Relaxed structures: In0.3125Ga0.6875As0.25Sb0.75/AlSb on GaSb(001)

Each layer is strained to the substrate's lattice, and an alloy is one quasirandom cell.

A superlattice of the two layers (Al24As6Ga15In9Sb42), relaxed in r2SCAN:
96
Lattice="8.6394 0 0 0 8.6394 0 0 0 37.0872" pbc="T T T"
Ga 4.361 4.341 0.664
Ga 8.596 4.344 0.658
Ga 4.342 8.604 0.772
In 8.613 8.613 0.811
Sb 2.156 4.33 2.095
As 2.277 8.628 2.138
As 6.359 8.538 2.248
Sb 6.48 4.418 2.255
In 2.217 2.073 3.71
In 2.183 6.568 3.745
In 6.435 2.042 3.772
Ga 6.435 6.611 3.796
Sb 0.034 2.013 5.402
Sb 8.568 6.628 5.375
Sb 4.298 2.134 5.531
Sb 4.372 6.522 5.452
Ga 4.328 4.346 6.939
In 8.625 4.314 6.934
Ga 0.1 0.01 7.078
Ga 4.238 8.63 7.055
As 2.189 0.009 8.492
Sb 6.469 0.018 8.498
Sb 2.265 4.319 8.542
Sb 6.368 4.295 8.566
Ga 2.198 6.601 9.906
Ga 2.277 2.05 9.995
Ga 6.448 6.504 9.988
Ga 6.341 2.125 10.078
Sb 8.636 2.181 11.414
Sb 0.022 6.458 11.393
As 4.308 2.075 11.519
Sb 4.301 6.533 11.496
Ga 4.307 4.218 12.822
Ga 0.007 4.327 12.903
Ga 4.325 0.06 13.052
In 8.614 8.629 13.129
Sb 2.18 4.297 14.364
Sb 6.454 4.387 14.387
As 2.272 0.028 14.457
As 6.353 8.576 14.533
In 6.454 2.105 16.022
In 2.207 6.555 15.996
Ga 6.417 6.552 15.965
In 2.186 2.092 16.052
Sb 8.536 6.512 17.574
Sb 8.63 2.135 17.74
Sb 4.413 6.492 17.68
Sb 4.33 2.157 17.796
Al 4.34 4.353 19.248
Al 8.615 4.364 19.165
Al 8.613 8.6 19.228
Al 4.344 8.616 19.267
Sb 2.137 4.355 20.737
Sb 6.5 4.333 20.785
Sb 2.149 8.61 20.764
Sb 6.49 8.63 20.818
Al 2.15 2.169 22.274
Al 6.491 2.17 22.329
Al 2.153 6.474 22.336
Al 6.488 6.473 22.353
Sb 4.307 2.166 23.844
Sb 0.015 2.165 23.864
Sb 0.005 6.477 23.893
Sb 4.316 6.474 23.878
Al 0.005 0.008 25.416
Al 4.317 0.008 25.406
Al 0.006 4.314 25.426
Al 4.317 4.312 25.416
Sb 2.163 0.002 26.962
Sb 6.48 0.003 26.957
Sb 2.163 4.317 26.969
Sb 6.479 4.315 26.964
Al 2.16 2.158 28.509
Al 6.484 2.158 28.511
Al 2.16 6.48 28.508
Al 6.483 6.481 28.509
Sb 4.319 2.155 30.047
Sb 0.004 2.162 30.06
Sb 0.006 6.474 30.063
Sb 4.318 6.483 30.053
Al 0.01 0.002 31.602
Al 4.314 0.004 31.6
Al 0.008 4.315 31.62
Al 4.316 4.314 31.585
Sb 6.48 0.003 33.13
Sb 6.462 4.313 33.137
Sb 2.163 0.013 33.164
Sb 2.182 4.304 33.162
Al 2.181 2.159 34.746
Al 6.464 2.153 34.685
Al 2.182 6.478 34.688
Al 6.464 6.483 34.666
Sb 8.611 2.21 36.223
Sb 8.632 6.43 36.169
Sb 4.334 6.501 36.243
Sb 4.355 2.129 36.299
